Relaxed point defects in LaBaTiRhO6 (P21/m)

Each is one defect in a periodic cell, named by the atoms that it adds and removes. Nearby atoms may have rearranged, and its site needn't be the most stable one. Unless it was free, the lattice is the bulk crystal's, which may come from another functional.

One interstitial Na atom (Ba8La8NaO48Rh8Ti8, charge +1), loosely relaxed in r2SCAN:
81
Lattice="0 -11.1948 0 5.6346 -5.5974 -7.916 5.6261 -5.5974 7.9297" pbc="T T T"
O 5.652 -14.029 -6.15
O 5.603 -8.482 -6.067
O 5.673 -16.791 -5.88
O 5.682 -11.214 -5.901
O 7.106 -15.21 -4.059
Ba 4.264 -15.413 -3.96
Ba 4.199 -9.866 -3.965
O 7.166 -9.804 -4.049
Ba 6.684 -7.319 -3.952
O 4.129 -12.71 -3.869
Ba 7.026 -12.578 -3.94
O 4.046 -7.115 -3.866
Ti 9.864 -18.214 -1.95
Rh 7.037 -15.389 -1.954
Ti 4.228 -12.604 -1.969
O 5.608 -11.239 -2.016
Rh 1.408 -9.787 -1.954
O 5.606 -5.648 -2.04
Ti 9.858 -12.542 -1.933
Rh 7.036 -9.82 -1.938
Ti 4.163 -7.006 -1.937
Rh 1.432 -4.187 -1.95
O 8.467 -16.835 -1.809
O 5.604 -13.972 -1.776
O 2.833 -11.232 -1.831
O 5.554 -8.42 -1.83
O 2.83 -5.633 -1.766
O 8.47 -11.226 -1.732
O 8.477 -19.575 -1.597
O 2.871 -13.972 -1.595
O 8.503 -13.966 -1.627
O 2.829 -8.361 -1.595
La 9.92 -21.028 0.008
La 7.012 -18.157 -0.01
O 10.045 -17.963 0.009
O 6.849 -15.627 -0.005
La 4.286 -15.424 0.003
La 9.864 -15.419 -0.005
La 1.396 -12.57 0.011
La 6.969 -12.561 -0.001
O 4.413 -12.358 0.011
O 10.111 -12.42 0.016
O 1.217 -10.024 -0.004
O 6.787 -9.984 0.008
La 4.254 -9.835 0.013
La 1.338 -6.954 -0.003
O 4.474 -6.809 -0.002
O 1.146 -4.376 -0.009
O 8.387 -14.01 1.603
O 2.781 -8.409 1.604
O 8.429 -8.429 1.601
O 2.754 -2.823 1.631
O 2.795 -5.562 1.738
O 8.429 -16.752 1.836
O 5.653 -14.018 1.781
O 8.432 -11.157 1.773
O 2.796 -11.148 1.813
O 5.703 -8.374 1.835
Ti 7.097 -9.788 1.943
Rh 4.225 -6.972 1.944
Ti 1.403 -4.248 1.939
Rh 9.854 -18.2 1.959
O 5.655 -16.75 2.02
Ti 7.032 -15.382 1.975
Rh 4.223 -12.597 1.96
Rh 9.83 -12.605 1.957
O 5.659 -11.149 2.047
Ti 1.399 -9.772 1.954
Ba 4.231 -15.402 3.948
O 7.13 -15.278 3.875
O 7.215 -9.678 3.872
Ba 7.065 -18.125 3.972
Ba 6.994 -12.574 3.969
Na 2.812 -11.193 3.958
Ba 4.583 -9.485 3.954
O 4.151 -12.777 4.064
O 4.096 -6.988 4.056
O 5.591 -11.198 5.882
O 5.582 -5.581 5.91
O 5.652 -8.313 6.073
O 5.608 -13.961 6.154
